Relaxed structures from a DFT study of gaseous HNEtMe; name: ethylmethylamine

They can include metastable forms and fragments. An ion may have rearranged or come apart. Learned potentials proposed many of the starting structures.

The cation of the molecule with SMILES CCNC (3 C, 9 H and 1 N atoms, charge +1, doublet), relaxed in ωB97X-D3(BJ):
13
pbc="F F F"
C -1.876 0.124 -0.17
C -0.502 -0.518 -0.139
N 0.556 0.418 0.139
C 1.946 0.071 0.209
H -2.628 -0.647 -0.388
H -1.944 0.89 -0.957
H -2.131 0.574 0.802
H -0.414 -1.32 0.624
H -0.233 -1.013 -1.096
H 0.304 1.396 0.292
H 2.08 -1.007 0.061
H 2.493 0.642 -0.565
H 2.347 0.391 1.188

The neutral form of the molecule with SMILES C[CH]NC (3 C, 8 H and 1 N atoms, doublet), relaxed in ωB97X-D3(BJ):
12
pbc="F F F"
C 1.78 -0.652 -0.173
C 0.478 0.002 -0.497
N -0.461 0.108 0.521
C -1.779 0.617 0.188
H 2.372 -0.074 0.553
H 2.385 -0.771 -1.074
H 1.628 -1.649 0.257
H 0.448 0.807 -1.226
H -0.482 -0.693 1.136
H -1.675 1.604 -0.269
H -2.371 0.729 1.099
H -2.323 -0.029 -0.514

The anion of the molecule with SMILES C[CH]NC (3 C, 8 H and 1 N atoms, charge -1, singlet), relaxed in ωB97X-D3(BJ):
12
pbc="F F F"
C 1.817 -0.437 -0.028
C 0.563 0.291 -0.467
N -0.5 -0.031 0.499
C -1.735 0.662 0.22
H 2.215 -0.032 0.913
H 2.607 -0.35 -0.786
H 1.676 -1.539 0.158
H 0.272 -0.111 -1.468
H -0.704 -1.042 0.52
H -1.568 1.739 0.33
H -2.525 0.345 0.92
H -2.117 0.505 -0.81
